Relaxed point defects in Pb3S4Na2 (R-3m)

Each is one defect in a periodic cell, named by the atoms that it adds and removes. Nearby atoms may have rearranged, and its site needn't be the most stable one. Unless it was free, the lattice is the bulk crystal's, which may come from another functional.

One Pb vacancy (Na14Pb20S28), relaxed in r2SCAN+rVV10:
62
Lattice="10.7843 -3.7358 0 -19.4117 -3.7358 0 10.7843 -8.7168 -13.9452" pbc="T T T"
Pb 12.826 -12.45 -13.888
Pb 17.254 -12.518 -13.921
Pb 4.296 -12.404 -13.879
Pb 8.581 -12.371 -13.871
Pb 10.774 -8.733 -13.94
Pb 0.088 -12.456 -13.744
S -6.544 -11.23 -12.331
S 6.459 -11.161 -12.261
S 15.004 -11.238 -12.328
S 19.449 -11.155 -12.303
S 2.248 -11.144 -12.306
S 10.809 -11.118 -12.304
S -1.19 -11.429 -11.11
Pb -8.556 -10.068 -10.743
Pb 17.004 -10.213 -10.597
Pb 4.188 -9.93 -10.603
Pb 12.856 -9.98 -10.514
Pb 8.602 -9.946 -10.458
Pb -4.237 -9.847 -10.443
Na 0.03 -9.222 -10.258
S -0.163 -12.163 -9.408
S 10.738 -8.655 -8.981
S -6.422 -8.782 -8.93
S 2.263 -8.632 -8.921
S -2.321 -8.549 -8.87
S 6.541 -8.665 -8.753
S 15.144 -8.691 -8.846
Na 2.102 -11.17 -8.057
Na 8.668 -7.208 -7.99
Na -2.128 -11.058 -7.924
Na 12.921 -7.526 -7.919
Na -4.457 -7.38 -7.808
Na 4.343 -7.449 -7.819
Na -0.007 -5.318 -6.26
Na 1.943 -8.57 -6.198
Na -2.044 -8.429 -6.144
Na -6.498 -8.776 -6.001
Na 6.537 -8.615 -5.901
Na 4.358 -4.937 -5.948
Na 8.559 -4.905 -5.37
S 8.842 -7.504 -5.164
S -8.593 -7.34 -5.2
S -12.989 -7.199 -5.119
S 2.058 -3.834 -5.108
S 4.226 -7.478 -5.036
S -4.366 -7.42 -5.006
S 0.007 -7.497 -4.726
Pb -6.577 -6.209 -3.444
Pb -14.996 -6.15 -3.352
Pb 0.039 -2.708 -3.435
Pb 2.145 -6.213 -3.269
Pb 6.341 -6.292 -3.187
Pb -2.183 -6.193 -3.223
Pb -10.824 -6.05 -3.232
S 4.419 -4.968 -1.664
S -12.977 -4.942 -1.65
S -4.332 -4.92 -1.676
S -0.042 -4.903 -1.677
S 8.55 -5.237 -1.554
S -17.119 -4.856 -1.574
S -8.722 -4.872 -1.561
Pb -15.257 -3.757 -0.005
